Relaxed structures from a DFT study of interstitial H at the coincidence interface of tetragonal MoSi2(110) with Ti-terminated TiN(111)

They can include metastable forms and reference structures, such as a clean host or a free molecule. Learned potentials proposed many of the starting structures, and made any amorphous part.

A periodic cell (HMo24N27Si48Ti36), relaxed in r2SCAN with the first 30 atoms held:
136
Lattice="9.0347 0 0 4.4959 7.8367 0 1.122 0.6498 23.1592" pbc="T T T"
N 4.575 0.824 18.735
N 7.619 0.826 18.731
N 10.599 6.022 18.735
N 1.582 0.815 18.808
N 3.077 3.427 18.798
N 6.093 3.426 18.796
N 9.101 3.43 18.808
N 4.576 6.045 18.796
N 7.597 6.046 18.795
Ti 10.593 7.781 19.708
Ti 4.598 2.538 19.904
Ti 7.581 2.529 19.942
Ti 9.111 5.201 19.949
Ti 12.098 5.189 19.904
Ti 7.618 7.779 19.949
Ti 13.574 7.781 19.942
Ti 10.602 2.553 20.034
Ti 6.102 5.18 20.008
Si 3.794 1.314 22.154
Si 8.425 1.292 22.162
Si 6.063 2.586 22.18
Si 10.635 5.101 22.154
Si 12.868 6.437 22.18
Si 8.304 6.455 22.191
Mo 10.596 7.782 22.228
Mo 3.839 3.869 22.322
Mo 8.341 3.868 22.303
Mo 6.079 7.775 22.303
Si 10.629 2.568 22.502
Si 6.068 5.16 22.481
Mo 3.847 1.247 1.341
Si 6.104 2.559 1.345
Si 8.349 3.866 1.344
Mo 10.606 5.176 1.341
Si 3.833 6.481 1.346
Si 8.359 6.484 1.296
Si 6.083 7.779 1.344
Si 10.592 7.777 1.29
Mo 8.346 1.244 1.382
Si 1.608 2.574 1.414
Si 3.816 3.853 1.407
Mo 6.108 5.18 1.379
Si 2.735 0.599 3.612
Si 7.236 0.598 3.62
Si 4.962 1.89 3.609
Si 9.473 1.894 3.625
Mo 2.712 3.211 3.63
Mo 7.228 3.209 3.624
Si 4.987 4.528 3.635
Si 9.494 4.53 3.612
Si 7.213 5.818 3.629
Si 11.72 5.819 3.611
Mo 4.957 7.129 3.624
Mo 9.474 7.127 3.611
Mo 3.845 1.25 5.88
Mo 8.361 1.248 5.875
Si 6.113 2.57 5.889
Si 10.635 2.565 5.877
Si 3.838 3.861 5.881
Si 8.339 3.859 5.887
Mo 6.095 5.168 5.894
Mo 10.613 5.166 5.882
Si 8.357 6.476 5.871
Si 12.884 6.476 5.893
Si 6.074 7.764 5.885
Si 10.583 7.766 5.865
Si 2.718 0.587 8.142
Si 7.26 0.609 8.093
Si 4.973 1.901 8.145
Si 9.466 1.885 8.091
Mo 2.729 3.21 8.127
Mo 9.459 7.117 8.127
Mo 7.228 3.212 8.162
Si 4.976 4.518 8.214
Si 9.487 4.517 8.159
Si 7.207 5.809 8.198
Si 11.737 5.813 8.158
Mo 4.964 7.118 8.167
Si 10.599 2.541 10.167
Si 10.657 7.76 10.173
Mo 3.858 1.241 10.341
Mo 8.354 1.241 10.341
Mo 6.097 5.161 10.438
Mo 10.609 5.174 10.363
Si 6.138 2.548 10.467
Si 3.764 3.817 10.519
Si 8.407 3.793 10.524
Si 8.365 6.466 10.453
Si 12.868 6.506 10.498
Si 6.053 7.848 10.526
H 4.505 0.873 11.993
Ti 10.613 2.571 12.637
Ti 9.063 5.177 12.728
Ti 12.139 5.174 12.737
Ti 7.556 7.732 12.746
Ti 10.584 7.772 12.668
Ti 4.616 2.612 12.756
Ti 7.584 2.583 12.77
Ti 13.617 7.77 12.773
Ti 6.087 5.176 12.964
N 3.082 1.691 13.874
N 6.098 1.692 13.892
N 9.108 1.693 13.876
N 7.61 4.295 13.939
N 10.604 4.306 13.866
N 6.071 6.93 13.947
N 9.088 6.906 13.891
N 12.107 6.911 13.888
N 4.564 4.305 13.951
Ti 10.6 6.044 15.045
Ti 1.575 0.819 15.101
Ti 4.596 0.82 15.058
Ti 7.597 0.819 15.06
Ti 3.078 3.435 15.093
Ti 6.086 3.418 15.137
Ti 9.101 3.429 15.097
Ti 4.565 6.045 15.135
Ti 7.604 6.053 15.135
N 4.568 2.561 16.338
N 7.617 2.56 16.339
N 10.61 2.56 16.339
N 9.105 5.157 16.338
N 12.098 5.157 16.337
N 7.575 7.798 16.339
N 10.592 7.782 16.298
N 13.616 7.801 16.34
N 6.09 5.174 16.381
Ti 6.1 1.705 17.544
Ti 9.076 6.902 17.545
Ti 12.119 6.909 17.541
Ti 3.084 1.689 17.581
Ti 9.106 1.688 17.59
Ti 4.591 4.305 17.62
Ti 7.589 4.3 17.634
Ti 10.607 4.3 17.58
Ti 6.079 6.909 17.634

A periodic cell (HMo24N27Si48Ti36), relaxed in r2SCAN with the first 30 atoms held:
136
Lattice="9.0347 0 0 4.4959 7.8367 0 1.122 0.6498 23.1592" pbc="T T T"
N 4.575 0.824 18.735
N 7.619 0.826 18.731
N 10.599 6.022 18.735
N 1.582 0.815 18.808
N 3.077 3.427 18.798
N 6.093 3.426 18.796
N 9.101 3.43 18.808
N 4.576 6.045 18.796
N 7.597 6.046 18.795
Ti 10.593 7.781 19.708
Ti 4.598 2.538 19.904
Ti 7.581 2.529 19.942
Ti 9.111 5.201 19.949
Ti 12.098 5.189 19.904
Ti 7.618 7.779 19.949
Ti 13.574 7.781 19.942
Ti 10.602 2.553 20.034
Ti 6.102 5.18 20.008
Si 3.794 1.314 22.154
Si 8.425 1.292 22.162
Si 6.063 2.586 22.18
Si 10.635 5.101 22.154
Si 12.868 6.437 22.18
Si 8.304 6.455 22.191
Mo 10.596 7.782 22.228
Mo 3.839 3.869 22.322
Mo 8.341 3.868 22.303
Mo 6.079 7.775 22.303
Si 10.629 2.568 22.502
Si 6.068 5.16 22.481
Mo 3.844 1.247 1.341
Si 6.1 2.56 1.345
Si 8.346 3.866 1.345
Mo 10.603 5.177 1.341
Si 3.83 6.481 1.345
Si 8.356 6.485 1.296
Si 6.08 7.779 1.345
Si 10.589 7.778 1.29
Mo 8.343 1.244 1.382
Si 1.605 2.575 1.414
Si 3.813 3.854 1.406
Mo 6.104 5.181 1.38
Si 2.73 0.601 3.612
Si 7.229 0.599 3.618
Si 4.955 1.891 3.611
Si 9.467 1.895 3.625
Mo 2.707 3.212 3.63
Mo 7.222 3.21 3.625
Si 4.981 4.53 3.635
Si 9.488 4.532 3.612
Si 7.207 5.819 3.629
Si 11.714 5.821 3.611
Mo 4.951 7.13 3.625
Mo 9.468 7.128 3.611
Mo 8.352 1.25 5.875
Mo 3.837 1.252 5.881
Si 6.103 2.571 5.891
Si 10.629 2.568 5.872
Si 3.829 3.863 5.881
Si 8.329 3.862 5.887
Mo 6.086 5.17 5.894
Mo 10.603 5.168 5.881
Si 8.346 6.479 5.871
Si 12.876 6.478 5.891
Si 6.068 7.767 5.887
Si 10.572 7.768 5.865
Si 7.242 0.607 8.091
Si 9.464 1.894 8.07
Mo 2.715 3.217 8.125
Mo 9.446 7.116 8.124
Si 2.712 0.595 8.16
Si 4.955 1.901 8.155
Mo 7.218 3.212 8.166
Si 4.966 4.521 8.21
Si 9.473 4.52 8.161
Si 7.197 5.813 8.206
Si 11.723 5.816 8.155
Mo 4.951 7.125 8.166
Si 10.588 2.545 10.165
Si 10.585 7.776 10.178
Mo 8.329 1.236 10.326
Mo 3.839 1.245 10.362
Mo 6.079 5.165 10.439
Mo 10.598 5.174 10.362
Si 6.1 2.557 10.464
Si 3.746 3.815 10.518
Si 8.391 3.798 10.527
Si 8.365 6.49 10.483
Si 12.861 6.483 10.464
Si 6.043 7.852 10.526
H 7.705 0.876 11.992
Ti 10.632 2.571 12.637
Ti 4.611 2.591 12.733
Ti 9.074 5.176 12.731
Ti 12.149 5.175 12.734
Ti 7.577 7.76 12.73
Ti 10.579 7.773 12.672
Ti 7.58 2.602 12.787
Ti 13.636 7.746 12.787
Ti 6.093 5.176 12.966
N 3.09 1.689 13.866
N 6.092 1.692 13.891
N 9.118 1.694 13.884
N 4.571 4.293 13.944
N 7.618 4.307 13.947
N 10.61 4.305 13.866
N 6.099 6.93 13.948
N 9.087 6.909 13.889
N 12.107 6.907 13.892
Ti 4.599 0.824 15.045
Ti 10.61 6.044 15.045
Ti 1.584 0.817 15.101
Ti 7.598 0.814 15.072
Ti 3.083 3.431 15.088
Ti 6.091 3.416 15.135
Ti 9.105 3.433 15.101
Ti 4.567 6.047 15.136
Ti 7.606 6.051 15.135
N 4.571 2.56 16.337
N 7.619 2.561 16.34
N 10.613 2.559 16.338
N 9.11 5.157 16.338
N 12.102 5.156 16.337
N 7.579 7.8 16.339
N 10.594 7.781 16.298
N 13.62 7.799 16.341
N 6.092 5.174 16.381
Ti 6.1 1.705 17.544
Ti 9.078 6.903 17.542
Ti 12.122 6.908 17.543
Ti 3.086 1.69 17.581
Ti 9.107 1.687 17.59
Ti 4.593 4.305 17.619
Ti 7.59 4.299 17.634
Ti 10.61 4.3 17.581
Ti 6.079 6.909 17.635

A periodic cell (HMo24N27Si48Ti36), relaxed in r2SCAN with the first 30 atoms held:
136
Lattice="9.0347 0 0 4.4959 7.8367 0 1.122 0.6498 23.1592" pbc="T T T"
N 4.575 0.824 18.735
N 7.619 0.826 18.731
N 10.599 6.022 18.735
N 1.582 0.815 18.808
N 3.077 3.427 18.798
N 6.093 3.426 18.796
N 9.101 3.43 18.808
N 4.576 6.045 18.796
N 7.597 6.046 18.795
Ti 10.593 7.781 19.708
Ti 4.598 2.538 19.904
Ti 7.581 2.529 19.942
Ti 9.111 5.201 19.949
Ti 12.098 5.189 19.904
Ti 7.618 7.779 19.949
Ti 13.574 7.781 19.942
Ti 10.602 2.553 20.034
Ti 6.102 5.18 20.008
Si 3.794 1.314 22.154
Si 8.425 1.292 22.162
Si 6.063 2.586 22.18
Si 10.635 5.101 22.154
Si 12.868 6.437 22.18
Si 8.304 6.455 22.191
Mo 10.596 7.782 22.228
Mo 3.839 3.869 22.322
Mo 8.341 3.868 22.303
Mo 6.079 7.775 22.303
Si 10.629 2.568 22.502
Si 6.068 5.16 22.481
Mo 3.852 1.252 1.341
Si 6.108 2.565 1.346
Si 8.354 3.871 1.343
Mo 10.611 5.182 1.341
Si 3.838 6.486 1.346
Si 8.364 6.49 1.296
Si 6.088 7.784 1.343
Si 10.596 7.783 1.289
Mo 8.351 1.25 1.383
Si 1.613 2.58 1.413
Si 3.82 3.858 1.407
Mo 6.112 5.186 1.379
Si 2.744 0.611 3.612
Si 7.246 0.61 3.618
Si 4.97 1.901 3.609
Si 9.483 1.905 3.624
Mo 2.721 3.222 3.63
Mo 7.237 3.22 3.625
Si 4.996 4.539 3.635
Si 9.503 4.541 3.612
Si 7.223 5.829 3.626
Si 11.729 5.83 3.609
Mo 4.967 7.14 3.625
Mo 9.483 7.138 3.61
Mo 3.859 1.267 5.88
Mo 8.376 1.265 5.876
Si 6.126 2.585 5.889
Si 10.649 2.581 5.877
Si 3.85 3.876 5.88
Si 8.352 3.875 5.887
Mo 6.109 5.184 5.896
Mo 10.626 5.182 5.88
Si 8.37 6.494 5.869
Si 12.898 6.492 5.889
Si 6.089 7.781 5.887
Si 10.599 7.785 5.857
Si 7.276 0.628 8.091
Si 9.483 1.906 8.09
Mo 2.747 3.237 8.128
Mo 9.49 7.142 8.11
Si 2.742 0.617 8.153
Si 4.988 1.923 8.155
Mo 7.24 3.238 8.169
Si 4.991 4.537 8.21
Si 9.506 4.537 8.153
Si 7.226 5.831 8.192
Si 11.757 5.835 8.155
Mo 4.983 7.134 8.169
Si 10.623 2.566 10.168
Si 10.657 7.819 10.182
Mo 8.369 1.261 10.335
Mo 3.871 1.26 10.356
Mo 10.626 5.196 10.357
Si 8.465 6.549 10.382
Si 6.145 2.553 10.498
Si 3.785 3.838 10.525
Si 8.437 3.791 10.503
Mo 6.145 5.206 10.456
Si 12.879 6.525 10.499
Si 6.059 7.896 10.503
H 7.386 5.919 11.904
Ti 10.61 2.558 12.635
Ti 4.591 2.572 12.74
Ti 9.034 5.177 12.727
Ti 12.123 5.168 12.74
Ti 7.558 7.725 12.726
Ti 10.563 7.764 12.661
Ti 7.584 2.573 12.776
Ti 13.613 7.763 12.776
Ti 6.053 5.152 13.002
N 3.075 1.679 13.867
N 6.086 1.682 13.879
N 9.103 1.685 13.876
N 10.594 4.297 13.867
N 9.078 6.903 13.887
N 12.095 6.907 13.88
N 4.534 4.271 13.96
N 7.601 4.281 13.951
N 6.069 6.928 13.951
Ti 4.593 0.812 15.045
Ti 10.597 6.043 15.045
Ti 1.57 0.812 15.098
Ti 7.588 0.808 15.058
Ti 3.068 3.423 15.092
Ti 6.075 3.404 15.139
Ti 9.094 3.423 15.098
Ti 4.549 6.039 15.14
Ti 7.598 6.047 15.149
N 4.561 2.552 16.339
N 7.612 2.556 16.34
N 10.602 2.553 16.341
N 9.101 5.153 16.338
N 12.091 5.151 16.339
N 7.571 7.795 16.339
N 10.587 7.777 16.297
N 13.612 7.796 16.34
N 6.084 5.169 16.383
Ti 6.098 1.701 17.542
Ti 9.073 6.9 17.544
Ti 12.117 6.908 17.541
Ti 3.083 1.686 17.579
Ti 9.102 1.684 17.59
Ti 4.589 4.303 17.619
Ti 7.586 4.297 17.636
Ti 10.604 4.3 17.579
Ti 6.076 6.906 17.636

A periodic cell (HMo24N27Si48Ti36), relaxed in r2SCAN with the first 30 atoms held:
136
Lattice="9.0347 0 0 4.4959 7.8367 0 1.122 0.6498 23.1592" pbc="T T T"
N 4.575 0.824 18.735
N 7.619 0.826 18.731
N 10.599 6.022 18.735
N 1.582 0.815 18.808
N 3.077 3.427 18.798
N 6.093 3.426 18.796
N 9.101 3.43 18.808
N 4.576 6.045 18.796
N 7.597 6.046 18.795
Ti 10.593 7.781 19.708
Ti 4.598 2.538 19.904
Ti 7.581 2.529 19.942
Ti 9.111 5.201 19.949
Ti 12.098 5.189 19.904
Ti 7.618 7.779 19.949
Ti 13.574 7.781 19.942
Ti 10.602 2.553 20.034
Ti 6.102 5.18 20.008
Si 3.794 1.314 22.154
Si 8.425 1.292 22.162
Si 6.063 2.586 22.18
Si 10.635 5.101 22.154
Si 12.868 6.437 22.18
Si 8.304 6.455 22.191
Mo 10.596 7.782 22.228
Mo 3.839 3.869 22.322
Mo 8.341 3.868 22.303
Mo 6.079 7.775 22.303
Si 10.629 2.568 22.502
Si 6.068 5.16 22.481
Mo 3.845 1.249 1.339
Si 6.102 2.561 1.344
Si 8.348 3.868 1.343
Mo 10.604 5.178 1.339
Si 3.831 6.482 1.344
Si 8.358 6.486 1.295
Si 6.082 7.78 1.343
Si 10.59 7.779 1.289
Mo 8.345 1.245 1.381
Si 1.607 2.576 1.412
Si 3.814 3.855 1.405
Mo 6.106 5.182 1.378
Si 2.733 0.603 3.611
Si 7.233 0.601 3.616
Si 4.958 1.893 3.608
Si 9.471 1.898 3.621
Mo 2.71 3.214 3.628
Mo 7.225 3.212 3.623
Si 4.984 4.532 3.633
Si 9.491 4.534 3.611
Si 7.211 5.821 3.627
Si 11.717 5.822 3.607
Mo 4.955 7.132 3.623
Mo 9.47 7.13 3.608
Mo 3.841 1.254 5.878
Mo 8.357 1.252 5.87
Si 6.107 2.574 5.885
Si 10.633 2.571 5.87
Si 3.835 3.866 5.878
Si 8.334 3.864 5.886
Mo 6.092 5.173 5.892
Mo 10.608 5.171 5.878
Si 8.352 6.482 5.869
Si 12.88 6.479 5.885
Si 6.072 7.77 5.886
Si 10.575 7.77 5.857
Si 7.236 0.603 8.062
Si 9.466 1.894 8.075
Mo 2.726 3.224 8.117
Mo 9.457 7.122 8.124
Si 2.722 0.6 8.153
Si 4.965 1.907 8.157
Mo 7.222 3.214 8.162
Si 4.974 4.526 8.208
Si 9.483 4.526 8.153
Si 7.205 5.817 8.201
Si 11.732 5.821 8.157
Mo 4.956 7.128 8.162
Si 10.619 2.562 10.153
Si 10.618 7.795 10.184
Mo 8.367 1.258 10.306
Mo 3.849 1.249 10.36
Mo 6.089 5.17 10.438
Mo 10.606 5.18 10.36
Si 6.128 2.528 10.496
Si 3.771 3.829 10.508
Si 8.376 3.838 10.481
Si 8.389 6.504 10.488
Si 12.851 6.521 10.497
Si 6.071 7.818 10.481
H 8.957 1.602 11.894
Ti 10.629 2.57 12.642
Ti 4.609 2.591 12.733
Ti 9.07 5.167 12.729
Ti 12.147 5.174 12.734
Ti 7.568 7.762 12.729
Ti 10.571 7.769 12.668
Ti 7.579 2.598 12.784
Ti 13.632 7.747 12.785
Ti 6.087 5.173 12.966
N 3.086 1.688 13.869
N 6.092 1.689 13.883
N 9.114 1.692 13.95
N 4.567 4.291 13.947
N 7.611 4.3 13.944
N 10.607 4.302 13.869
N 6.09 6.929 13.945
N 9.085 6.908 13.882
N 12.104 6.908 13.884
Ti 4.598 0.821 15.044
Ti 10.607 6.044 15.044
Ti 1.58 0.812 15.11
Ti 7.59 0.809 15.06
Ti 3.08 3.43 15.091
Ti 6.087 3.414 15.138
Ti 9.099 3.431 15.109
Ti 4.564 6.045 15.139
Ti 7.606 6.051 15.131
N 4.569 2.558 16.338
N 7.615 2.56 16.343
N 10.613 2.56 16.344
N 9.107 5.158 16.339
N 12.099 5.155 16.338
N 7.578 7.797 16.34
N 10.591 7.78 16.298
N 13.617 7.796 16.343
N 6.091 5.173 16.381
Ti 6.099 1.705 17.544
Ti 9.077 6.902 17.543
Ti 12.121 6.907 17.544
Ti 3.086 1.69 17.582
Ti 9.105 1.686 17.588
Ti 4.592 4.305 17.619
Ti 7.588 4.301 17.637
Ti 10.61 4.301 17.582
Ti 6.079 6.906 17.637

A periodic cell (HMo24N27Si48Ti36), relaxed in r2SCAN with the first 30 atoms held:
136
Lattice="9.0347 0 0 4.4959 7.8367 0 1.122 0.6498 23.1592" pbc="T T T"
N 4.575 0.824 18.735
N 7.619 0.826 18.731
N 10.599 6.022 18.735
N 1.582 0.815 18.808
N 3.077 3.427 18.798
N 6.093 3.426 18.796
N 9.101 3.43 18.808
N 4.576 6.045 18.796
N 7.597 6.046 18.795
Ti 10.593 7.781 19.708
Ti 4.598 2.538 19.904
Ti 7.581 2.529 19.942
Ti 9.111 5.201 19.949
Ti 12.098 5.189 19.904
Ti 7.618 7.779 19.949
Ti 13.574 7.781 19.942
Ti 10.602 2.553 20.034
Ti 6.102 5.18 20.008
Si 3.794 1.314 22.154
Si 8.425 1.292 22.162
Si 6.063 2.586 22.18
Si 10.635 5.101 22.154
Si 12.868 6.437 22.18
Si 8.304 6.455 22.191
Mo 10.596 7.782 22.228
Mo 3.839 3.869 22.322
Mo 8.341 3.868 22.303
Mo 6.079 7.775 22.303
Si 10.629 2.568 22.502
Si 6.068 5.16 22.481
Mo 3.845 1.249 1.34
Si 6.102 2.562 1.344
Si 8.348 3.868 1.343
Mo 10.604 5.179 1.34
Si 3.831 6.483 1.344
Si 8.358 6.487 1.296
Si 6.081 7.781 1.343
Si 10.59 7.78 1.289
Mo 8.345 1.246 1.381
Si 1.607 2.577 1.413
Si 3.814 3.856 1.405
Mo 6.106 5.183 1.378
Si 2.732 0.604 3.608
Si 7.233 0.603 3.618
Si 4.959 1.895 3.607
Si 9.47 1.899 3.624
Mo 2.709 3.216 3.628
Mo 7.226 3.214 3.622
Si 4.984 4.534 3.633
Si 9.491 4.535 3.611
Si 7.211 5.823 3.626
Si 11.717 5.824 3.608
Mo 4.954 7.134 3.622
Mo 9.471 7.132 3.61
Mo 3.842 1.257 5.875
Mo 8.357 1.254 5.873
Si 6.111 2.577 5.881
Si 10.631 2.572 5.872
Si 3.833 3.869 5.877
Si 8.335 3.867 5.887
Mo 6.092 5.176 5.891
Mo 10.608 5.174 5.879
Si 8.352 6.484 5.869
Si 12.879 6.483 5.886
Si 6.07 7.771 5.883
Si 10.58 7.774 5.864
Si 2.716 0.599 8.137
Si 7.251 0.614 8.097
Si 4.975 1.917 8.127
Si 9.458 1.891 8.082
Mo 2.725 3.223 8.121
Mo 9.456 7.129 8.126
Mo 7.221 3.222 8.162
Si 4.975 4.53 8.2
Si 9.481 4.528 8.155
Si 7.207 5.82 8.204
Si 11.73 5.824 8.156
Mo 4.958 7.127 8.161
Si 10.559 2.577 10.147
Si 10.616 7.796 10.19
Mo 3.84 1.252 10.326
Mo 8.351 1.252 10.339
Mo 6.088 5.173 10.435
Mo 10.606 5.176 10.361
Si 6.124 2.531 10.493
Si 8.382 3.811 10.518
Si 3.789 3.86 10.471
Si 8.383 6.502 10.487
Si 12.844 6.522 10.498
Si 6.038 7.823 10.483
H 3.193 1.615 11.886
Ti 10.61 2.568 12.641
Ti 4.615 2.605 12.746
Ti 9.063 5.173 12.731
Ti 12.143 5.164 12.735
Ti 7.56 7.733 12.75
Ti 10.585 7.767 12.67
Ti 7.586 2.58 12.77
Ti 13.626 7.767 12.77
Ti 6.094 5.169 12.963
N 3.084 1.687 13.939
N 6.097 1.688 13.883
N 9.11 1.689 13.879
N 4.569 4.295 13.947
N 7.613 4.291 13.943
N 10.607 4.301 13.87
N 6.08 6.926 13.944
N 9.089 6.905 13.886
N 12.108 6.908 13.881
Ti 4.605 0.814 15.049
Ti 10.603 6.044 15.044
Ti 1.577 0.812 15.11
Ti 7.598 0.814 15.057
Ti 3.083 3.431 15.099
Ti 6.09 3.413 15.138
Ti 9.104 3.426 15.099
Ti 4.565 6.044 15.131
Ti 7.607 6.048 15.139
N 4.572 2.559 16.34
N 7.618 2.558 16.341
N 10.609 2.559 16.344
N 9.108 5.155 16.34
N 12.1 5.156 16.338
N 7.577 7.794 16.343
N 10.594 7.779 16.298
N 13.616 7.797 16.34
N 6.091 5.172 16.381
Ti 6.101 1.704 17.544
Ti 9.076 6.9 17.546
Ti 12.12 6.908 17.541
Ti 3.086 1.688 17.579
Ti 9.105 1.687 17.591
Ti 4.594 4.306 17.622
Ti 7.589 4.299 17.635
Ti 10.607 4.3 17.582
Ti 6.079 6.906 17.637

A periodic cell (HMo24N27Si48Ti36), relaxed in r2SCAN with the first 30 atoms held:
136
Lattice="9.0347 0 0 4.4959 7.8367 0 1.122 0.6498 23.1592" pbc="T T T"
N 4.575 0.824 18.735
N 7.619 0.826 18.731
N 10.599 6.022 18.735
N 1.582 0.815 18.808
N 3.077 3.427 18.798
N 6.093 3.426 18.796
N 9.101 3.43 18.808
N 4.576 6.045 18.796
N 7.597 6.046 18.795
Ti 10.593 7.781 19.708
Ti 4.598 2.538 19.904
Ti 7.581 2.529 19.942
Ti 9.111 5.201 19.949
Ti 12.098 5.189 19.904
Ti 7.618 7.779 19.949
Ti 13.574 7.781 19.942
Ti 10.602 2.553 20.034
Ti 6.102 5.18 20.008
Si 3.794 1.314 22.154
Si 8.425 1.292 22.162
Si 6.063 2.586 22.18
Si 10.635 5.101 22.154
Si 12.868 6.437 22.18
Si 8.304 6.455 22.191
Mo 10.596 7.782 22.228
Mo 3.839 3.869 22.322
Mo 8.341 3.868 22.303
Mo 6.079 7.775 22.303
Si 10.629 2.568 22.502
Si 6.068 5.16 22.481
Mo 3.844 1.242 1.339
Si 6.101 2.555 1.345
Si 8.346 3.861 1.345
Mo 10.602 5.171 1.339
Si 3.829 6.476 1.345
Si 8.356 6.479 1.296
Si 6.08 7.774 1.344
Si 10.589 7.773 1.29
Mo 8.343 1.239 1.38
Si 1.605 2.569 1.414
Si 3.813 3.848 1.406
Mo 6.105 5.176 1.379
Si 2.73 0.591 3.611
Si 7.23 0.589 3.619
Si 4.957 1.881 3.608
Si 9.467 1.885 3.625
Mo 2.707 3.202 3.628
Mo 7.222 3.2 3.622
Si 4.981 4.518 3.635
Si 9.487 4.521 3.612
Si 7.208 5.809 3.628
Si 11.713 5.81 3.608
Mo 4.951 7.12 3.621
Mo 9.468 7.118 3.609
Mo 3.838 1.237 5.877
Mo 8.352 1.236 5.873
Si 6.104 2.556 5.891
Si 10.627 2.553 5.875
Si 3.829 3.847 5.883
Si 8.33 3.846 5.889
Mo 6.088 5.153 5.89
Mo 10.602 5.152 5.879
Si 8.349 6.463 5.869
Si 12.872 6.46 5.879
Si 6.066 7.751 5.882
Si 10.574 7.754 5.866
Si 2.721 0.578 8.128
Si 7.244 0.589 8.094
Si 9.453 1.871 8.088
Mo 2.716 3.196 8.126
Mo 4.946 7.097 8.142
Mo 9.451 7.099 8.123
Si 4.96 1.883 8.161
Mo 7.215 3.196 8.17
Si 4.964 4.5 8.21
Si 9.478 4.501 8.162
Si 7.202 5.79 8.2
Si 11.723 5.797 8.155
Si 10.594 2.506 10.173
Si 10.612 7.764 10.187
Mo 8.355 1.214 10.332
Mo 3.838 1.224 10.359
Mo 6.077 5.15 10.433
Mo 10.6 5.159 10.362
Si 6.051 7.767 10.379
Si 6.125 2.506 10.494
Si 3.748 3.804 10.513
Si 8.396 3.782 10.519
Si 8.375 6.478 10.489
Si 12.843 6.497 10.491
H 1.595 0.782 12.109
Ti 4.616 2.598 12.733
Ti 10.627 2.593 12.656
Ti 9.072 5.183 12.732
Ti 12.152 5.181 12.738
Ti 7.575 7.774 12.732
Ti 10.588 7.79 12.665
Ti 7.588 2.589 12.773
Ti 13.636 7.778 12.753
Ti 6.095 5.186 12.963
N 3.1 1.701 13.888
N 6.098 1.698 13.883
N 9.11 1.704 13.892
N 4.574 4.301 13.942
N 7.617 4.303 13.937
N 10.612 4.32 13.875
N 6.089 6.943 13.944
N 9.1 6.916 13.889
N 12.106 6.918 13.888
Ti 4.613 0.828 15.049
Ti 10.607 6.048 15.046
Ti 1.581 0.826 15.129
Ti 7.595 0.82 15.054
Ti 3.09 3.445 15.098
Ti 6.092 3.421 15.133
Ti 9.102 3.444 15.107
Ti 4.567 6.05 15.134
Ti 7.611 6.052 15.134
N 4.575 2.564 16.338
N 7.619 2.563 16.339
N 10.614 2.566 16.345
N 9.108 5.162 16.341
N 12.105 5.161 16.34
N 7.581 7.802 16.339
N 10.597 7.787 16.298
N 13.618 7.804 16.34
N 6.093 5.178 16.379
Ti 6.101 1.709 17.546
Ti 9.075 6.904 17.541
Ti 12.124 6.912 17.537
Ti 3.087 1.691 17.583
Ti 9.106 1.689 17.591
Ti 4.594 4.307 17.618
Ti 7.59 4.303 17.634
Ti 10.61 4.301 17.579
Ti 6.08 6.91 17.635
